Relaxed structures: P21/m TiS3(10-1) on Pm-3m SrTiO3(110)

2 cells of TiS3(10-1) on 3 of SrTiO3(110), with [010] along [1-11]; the film is strained by +0.1% and −0.7% in the plane and +0.6% along its normal. The learned potential PET-MAD placed the film on the substrate, for up to three pairs of terminations. DFT then relaxed up to 6 Å on each side of the interface, with the rest of the substrate held and the rest of the film rigid, and the same atoms of each slab alone.

The interface (63 O, 60 S, 21 Sr and 41 Ti atoms), relaxed in r2SCAN+rVV10:
185
Lattice="3.902 5.5182 0 -7.804 5.5182 0 0 0 56" pbc="T T F"
O -5.85 4.438 7.389
O -1.948 4.438 7.389
O 1.954 4.438 7.389
O 0.002 2.602 8.295
O -3.9 8.12 8.295
O 0.002 8.12 8.295
Ti -1.95 3.034 8.418
Ti 1.952 3.034 8.418
Ti -1.95 8.552 8.418
Sr 0.002 0.075 8.471
Sr -3.901 5.593 8.471
Sr 0.001 5.593 8.471
O -5.852 6.721 9.708
O -1.95 6.721 9.708
O 1.952 6.721 9.708
O -1.952 3.964 9.968
O 1.951 3.964 9.968
O -1.952 9.482 9.968
Sr -3.901 2.793 11.241
Sr 0.001 2.793 11.241
O -3.902 5.501 11.203
O 0 5.502 11.203
Ti -5.851 5.583 11.195
Ti -1.949 5.583 11.195
Ti 1.953 5.583 11.195
Sr -3.901 8.312 11.241
O -3.902 11.02 11.203
O -1.951 1.38 12.588
O -5.853 4.139 12.588
O -1.951 4.139 12.588
O 1.951 4.139 12.588
O -5.853 6.898 12.588
O -1.951 6.898 12.588
Sr 0 0 13.967
O -3.902 2.759 13.967
Ti -1.951 2.759 13.967
O 0 2.759 13.967
Ti 1.951 2.759 13.967
Sr -3.902 5.518 13.967
Sr 0 5.518 13.967
O -3.902 8.277 13.967
Ti -1.951 8.277 13.967
O -1.951 1.38 15.347
O -5.853 4.139 15.347
O -1.951 4.139 15.347
O 1.951 4.139 15.347
O -5.853 6.898 15.347
O -1.951 6.898 15.347
O 0 0 16.727
Sr -3.902 2.759 16.727
Sr 0 2.759 16.727
Ti -5.853 5.518 16.727
O -3.902 5.518 16.727
Ti -1.951 5.518 16.727
O 0 5.518 16.727
Ti 1.951 5.518 16.727
Sr -3.902 8.277 16.727
O -1.951 1.38 18.106
O -5.853 4.139 18.106
O -1.951 4.139 18.106
O 1.951 4.139 18.106
O -5.853 6.898 18.106
O -1.951 6.898 18.106
Sr 0 0 19.486
O -3.902 2.759 19.486
Ti -1.951 2.759 19.486
O 0 2.759 19.486
Ti 1.951 2.759 19.486
Sr -3.902 5.518 19.486
Sr 0 5.518 19.486
O -3.902 8.277 19.486
Ti -1.951 8.277 19.486
O -5.842 4.143 20.827
O -1.958 4.18 20.791
O 1.948 4.163 20.779
O -1.956 1.405 20.936
O -5.857 6.919 20.926
O -1.946 6.919 20.925
Sr -0.016 2.748 22.215
O -3.903 5.497 22.242
Ti -1.96 5.536 22.245
Ti -5.865 5.57 22.247
Sr -3.897 8.285 22.203
Sr -0.001 8.265 22.181
O -3.892 10.968 22.239
O -0.011 5.465 22.265
Ti 1.952 5.524 22.286
O -1.995 3.894 23.402
O 1.955 3.855 23.387
O -1.909 9.474 23.503
O 1.969 6.63 23.78
O -5.865 6.663 23.772
O -1.959 6.699 23.782
Ti -1.94 8.432 24.942
O -0.034 2.616 25.002
Ti 1.914 2.926 24.983
Ti -1.969 2.961 24.969
Sr -3.938 5.58 24.989
Sr -0.026 5.56 25.003
O -3.858 8.153 25.046
Sr -7.77 5.543 25.11
O 0.003 8.061 25.071
O 1.887 4.402 25.902
O -1.983 4.404 25.953
O -5.733 4.286 26.178
S -5.96 6.91 27.519
S -4.121 9.589 27.911
S -1.374 1.572 28.005
S -1.342 7.649 27.979
S 0.532 4.394 28.098
S -3.15 4.961 28.126
Ti -5.724 4.505 28.254
Ti -3.821 7.351 28.603
Ti 0.309 2.41 29.602
Ti 2.244 5.164 29.656
S -2.163 2.054 29.826
S -4.111 5.32 29.902
S -1.88 8.014 29.921
S -0.199 4.768 29.971
S -7.158 5.632 30.339
S -5.227 8.365 30.423
S 0.112 2.525 32.269
S 2.073 5.298 32.281
S -3.126 2.718 32.66
S -1.175 5.477 32.66
S -4.91 6.102 32.686
S -2.959 8.861 32.686
Ti -7.339 5.741 33.005
Ti -5.388 8.5 33.005
Ti -1.367 3.554 34.2
Ti 0.584 6.313 34.2
S -3.798 3.193 34.519
S -1.847 5.952 34.519
S -5.579 6.582 34.544
S -3.628 9.341 34.544
S -1.024 1.257 34.931
S 0.927 4.016 34.931
S -1.524 3.68 36.865
S 0.428 6.439 36.865
S -4.771 3.881 37.252
S -2.82 6.64 37.252
S -6.555 7.265 37.278
S -4.604 10.024 37.278
Ti -1.179 1.385 37.597
Ti 0.772 4.144 37.597
Ti -3.011 4.717 38.791
Ti -1.061 7.476 38.791
S 0.581 2.227 39.135
S -5.443 4.356 39.111
S 2.532 4.986 39.135
S -3.492 7.115 39.111
S -2.668 2.419 39.523
S -0.717 5.178 39.523
S -3.168 4.842 41.457
S -1.217 7.601 41.457
S -6.415 5.043 41.843
S -4.464 7.802 41.843
S -0.395 2.91 41.869
S 1.556 5.669 41.869
Ti -2.824 2.548 42.188
Ti -0.873 5.307 42.188
Ti -4.656 5.879 43.383
Ti -2.705 8.638 43.383
S -1.063 3.389 43.727
S -7.087 5.519 43.702
S 0.888 6.148 43.727
S -5.136 8.278 43.702
S -4.313 3.582 44.115
S -2.362 6.341 44.115
S -4.815 6 45.973
S -2.864 8.759 45.973
S -0.362 0.789 46.452
S 1.589 3.548 46.452
S -2.067 4.057 46.506
S -0.116 6.816 46.506
Ti -4.501 3.709 46.788
Ti -2.55 6.468 46.788
Ti -6.196 6.976 47.787
Ti -4.245 9.735 47.787
S -2.78 4.561 48.348
S -0.829 7.32 48.348
S -0.776 1.072 48.444
S 1.175 3.831 48.444
S -5.979 4.755 48.657
S -4.028 7.514 48.657

The strained slab of P21/m TiS3(10-1) alone (60 S and 20 Ti atoms), relaxed in r2SCAN+rVV10:
80
Lattice="3.902 5.5182 0 -7.804 5.5182 0 0 0 34.56" pbc="T T F"
S -6.043 6.892 6.797
S -4.092 9.651 6.797
S -3.436 5.043 7.011
S -1.485 7.802 7.011
S -1.424 1.555 7.114
S 0.527 4.314 7.114
Ti -5.827 4.666 7.662
Ti -3.876 7.425 7.662
Ti 0.284 2.419 8.684
Ti 2.235 5.178 8.684
S -2.153 2.075 8.948
S -0.202 4.834 8.948
S -3.834 5.33 8.999
S -1.883 8.089 8.999
S -7.194 5.637 9.501
S -5.243 8.396 9.501
S 0.094 2.55 11.36
S 2.045 5.309 11.36
S -3.143 2.731 11.742
S -1.192 5.49 11.742
S -4.927 6.116 11.768
S -2.976 8.875 11.768
Ti -7.356 5.754 12.086
Ti -5.404 8.513 12.086
Ti -1.384 3.567 13.281
Ti 0.567 6.326 13.281
S -3.815 3.207 13.601
S -1.864 5.966 13.601
S -5.595 6.595 13.625
S -3.644 9.354 13.625
S -1.041 1.27 14.013
S 0.91 4.029 14.013
S -1.54 3.693 15.947
S 0.411 6.452 15.947
S -4.787 3.894 16.333
S -2.836 6.653 16.333
S 1.232 1.76 16.359
S 3.183 4.519 16.359
Ti -1.196 1.398 16.678
Ti 0.755 4.157 16.678
Ti -3.028 4.73 17.873
Ti -1.077 7.489 17.873
S 0.564 2.24 18.217
S -5.459 4.369 18.192
S 2.515 4.999 18.217
S -3.508 7.128 18.192
S -2.685 2.433 18.605
S -0.734 5.192 18.605
S -3.185 4.856 20.538
S -1.234 7.615 20.538
S -6.432 5.057 20.925
S -4.481 7.816 20.925
S -0.412 2.923 20.951
S 1.539 5.682 20.951
Ti -2.84 2.561 21.27
Ti -0.889 5.32 21.27
Ti -4.673 5.893 22.465
Ti -2.722 8.652 22.465
S -1.08 3.403 22.808
S -7.104 5.532 22.784
S 0.871 6.162 22.808
S -5.153 8.291 22.784
S -4.329 3.595 23.196
S -2.378 6.354 23.196
S -4.832 6.013 25.055
S -2.881 8.772 25.055
S -0.379 0.802 25.533
S 1.572 3.561 25.533
S -2.084 4.07 25.588
S -0.133 6.829 25.588
Ti -4.518 3.722 25.87
Ti -2.567 6.481 25.87
Ti -6.212 6.989 26.869
Ti -4.261 9.748 26.869
S -2.796 4.574 27.43
S -0.845 7.333 27.43
S -0.793 1.085 27.525
S 1.158 3.844 27.525
S -5.996 4.769 27.738
S -4.045 7.528 27.738
